Relaxed structures: I4/mmm TiGa3(101) on P42/mnm TaO2(100)

3 cells of TiGa3(101) on 4 of TaO2(100), with [1-3-1] along [01-2]; the film is strained by +4.4% and +1.4% in the plane and −1.3% along its normal. The learned potential PET-MAD placed the film on the substrate, for up to three pairs of terminations. DFT then relaxed up to 6 Å on each side of the interface, with the rest of the substrate held and the rest of the film rigid, and the same atoms of each slab alone.

The strained slab of I4/mmm TiGa3(101) alone (36 Ga and 12 Ti atoms), relaxed in r2SCAN+rVV10:
48
Lattice="5.7068 4.948 0 -5.7068 4.948 0 0 0 25.6" pbc="T T F"
Ga -3.805 6.298 6.53
Ga -0.002 6.294 6.529
Ga 3.802 6.297 6.529
Ti -1.904 4.571 7.348
Ti 1.901 4.571 7.348
Ti -0.001 9.52 7.347
Ga -0.002 2.6 7.747
Ga -1.902 7.548 7.75
Ga 1.9 7.548 7.748
Ga -3.806 5.329 9.023
Ga -0.001 5.329 9.022
Ga 3.804 5.329 9.023
Ga -1.904 3.202 9.744
Ga 1.901 3.203 9.744
Ga -0.001 8.151 9.744
Ti -0.001 1.187 10.65
Ti -1.903 6.134 10.65
Ti 1.901 6.134 10.65
Ga -3.806 3.989 11.495
Ga -0.001 3.989 11.495
Ga 3.803 3.989 11.495
Ga -1.903 1.924 12.354
Ga 1.901 1.924 12.354
Ga -0.001 6.872 12.354
Ga -1.904 4.781 13.194
Ga 1.901 4.781 13.194
Ga -0.002 9.729 13.194
Ti -0.001 2.696 14.055
Ti -1.903 7.644 14.055
Ti 1.901 7.644 14.055
Ga -3.807 5.55 14.908
Ga -0.002 5.55 14.908
Ga 3.802 5.55 14.908
Ga -1.901 3.524 15.749
Ga 1.904 3.524 15.749
Ga 0.001 8.472 15.749
Ga -0.002 1.433 16.491
Ga -1.904 6.381 16.491
Ga 1.901 6.381 16.491
Ti -3.806 4.253 17.481
Ti -0.001 4.253 17.481
Ti 3.803 4.253 17.481
Ga -1.905 2.348 18.363
Ga 1.899 2.348 18.363
Ga -0.003 7.296 18.363
Ga 0.001 0.689 18.966
Ga -1.901 5.637 18.966
Ga 1.903 5.637 18.966

The interface (36 Ga, 40 O, 20 Ta and 12 Ti atoms), relaxed in r2SCAN+rVV10:
108
Lattice="5.7068 4.948 0 -5.7068 4.948 0 0 0 38.4" pbc="T T F"
O -4.277 5.333 6.7
O -1.423 5.333 6.7
O 1.43 5.333 6.7
O 4.284 5.333 6.7
Ta -2.848 4.895 7.936
Ta 0.005 4.895 7.936
Ta 2.858 4.895 7.936
Ta 0.005 9.843 7.936
O -1.424 3.616 8.629
O 1.429 3.616 8.629
O -1.424 8.564 8.629
O 1.429 8.564 8.629
O -0.004 1.283 9.286
O -2.858 6.231 9.286
O -0.004 6.231 9.286
O 2.849 6.231 9.286
Ta -1.427 2.454 10.312
Ta 1.426 2.454 10.312
Ta -1.427 7.402 10.312
Ta 1.426 7.402 10.312
O -2.858 3.616 11.282
O -0.004 3.616 11.282
O 2.849 3.616 11.282
O -0.004 8.564 11.282
O -4.283 6.051 11.733
O -1.429 6.051 11.733
O 1.424 6.051 11.733
O 4.277 6.051 11.733
Ta 0 0 12.778
Ta -2.853 4.948 12.778
Ta 0 4.948 12.778
Ta 2.853 4.948 12.778
O -4.32 3.835 13.717
O 1.464 3.835 13.715
O -1.428 3.881 13.771
O 4.278 3.871 13.796
O -0.028 6.349 14.126
O -2.829 6.351 14.125
O -0.019 1.492 14.24
O 2.868 6.439 14.24
Ta 1.581 2.411 15.248
Ta -1.426 7.387 15.284
Ta 1.269 7.356 15.251
Ta -1.427 2.561 15.419
O -3.029 3.6 15.895
O 0.172 3.602 15.894
O 2.874 3.526 16.293
O -0.023 8.477 16.294
O -1.431 5.842 16.5
O 4.277 5.928 16.513
O -4.338 5.972 16.623
O 1.484 5.971 16.631
O -1.427 3.364 17.542
Ta -2.863 4.854 17.684
Ta 0.006 4.859 17.693
Ta 2.931 4.996 17.826
Ta 5.629 5.01 17.83
O 1.454 3.602 18.458
O 1.39 8.559 18.463
O -1.418 8.603 18.679
Ga -3.141 7.031 19.101
Ga 0.226 7.061 19.086
Ga -1.44 2.276 19.175
Ga -1.437 5.123 19.909
Ga 0.438 1.074 20.225
Ga 2.374 6.023 20.203
Ti -3.682 3.781 20.505
Ti 0.807 3.779 20.505
Ti 4.266 4.023 20.735
Ga -3.218 6.723 21.7
Ga 0.338 6.724 21.689
Ga -1.447 1.731 21.856
Ga -1.439 4.506 22.398
Ga -5.23 4.624 22.557
Ga 2.349 4.627 22.553
Ga 0.506 2.612 23.335
Ga 2.317 7.563 23.337
Ga -1.439 7.55 23.372
Ti -3.315 5.469 24.21
Ti 0.434 5.469 24.209
Ti 4.265 5.455 24.257
Ga -1.441 3.403 25.091
Ga 2.363 3.403 25.091
Ga 0.461 8.351 25.091
Ga 0.461 1.314 25.929
Ga -1.441 6.262 25.929
Ga 2.363 6.262 25.929
Ga -3.344 4.172 26.769
Ga 0.461 4.172 26.769
Ga 4.265 4.172 26.769
Ti -1.441 2.052 27.613
Ti 2.364 2.052 27.613
Ti 0.461 7 27.613
Ga -5.246 4.982 28.521
Ga -1.442 4.982 28.521
Ga 2.363 4.982 28.521
Ga -3.341 2.926 29.218
Ga 0.463 2.926 29.218
Ga -1.439 7.874 29.218
Ga -3.344 5.556 30.363
Ga 0.461 5.556 30.363
Ga 4.265 5.556 30.363
Ti -1.44 3.566 30.921
Ti 2.364 3.566 30.921
Ti 0.462 8.514 30.921
Ga 0.459 1.729 31.665
Ga -1.443 6.677 31.665
Ga 2.361 6.677 31.665

The strained slab of I4/mmm TiGa3(101) alone (36 Ga and 12 Ti atoms), relaxed in r2SCAN+rVV10:
48
Lattice="5.7068 4.948 0 -5.7068 4.948 0 0 0 25.6" pbc="T T F"
Ga -1.44 2.216 6.568
Ga 2.364 2.216 6.568
Ga 0.462 7.164 6.568
Ga 0.462 0.623 7.19
Ga -1.44 5.571 7.19
Ga 2.364 5.572 7.19
Ti -3.343 3.712 8.082
Ti 0.462 3.712 8.082
Ti 4.266 3.712 8.082
Ga -1.44 1.663 9.078
Ga -3.343 6.611 9.079
Ga 0.462 6.611 9.078
Ga -1.44 4.49 9.819
Ga 2.364 4.49 9.819
Ga 0.462 9.438 9.819
Ga 0.462 2.45 10.659
Ga -1.44 7.398 10.659
Ga 2.364 7.398 10.659
Ti -3.343 5.325 11.533
Ti 0.462 5.325 11.533
Ti 4.266 5.325 11.533
Ga -1.44 3.259 12.397
Ga 2.364 3.259 12.397
Ga 0.462 8.207 12.397
Ga 0.462 1.17 13.235
Ga -1.441 6.118 13.235
Ga 2.364 6.118 13.235
Ga -3.343 4.028 14.075
Ga 0.461 4.028 14.075
Ga 4.266 4.028 14.075
Ti -1.44 1.907 14.918
Ti -3.343 6.856 14.918
Ti 0.462 6.856 14.918
Ga -5.245 4.838 15.826
Ga -1.441 4.838 15.826
Ga 2.364 4.838 15.826
Ga 0.464 2.782 16.523
Ga -1.438 7.73 16.523
Ga 2.366 7.73 16.523
Ga -3.343 5.412 17.668
Ga 0.461 5.412 17.668
Ga 4.266 5.412 17.668
Ti -1.44 3.422 18.226
Ti 2.365 3.422 18.226
Ti 0.463 8.37 18.226
Ga 0.46 1.585 18.97
Ga -1.443 6.532 18.97
Ga 2.362 6.532 18.97
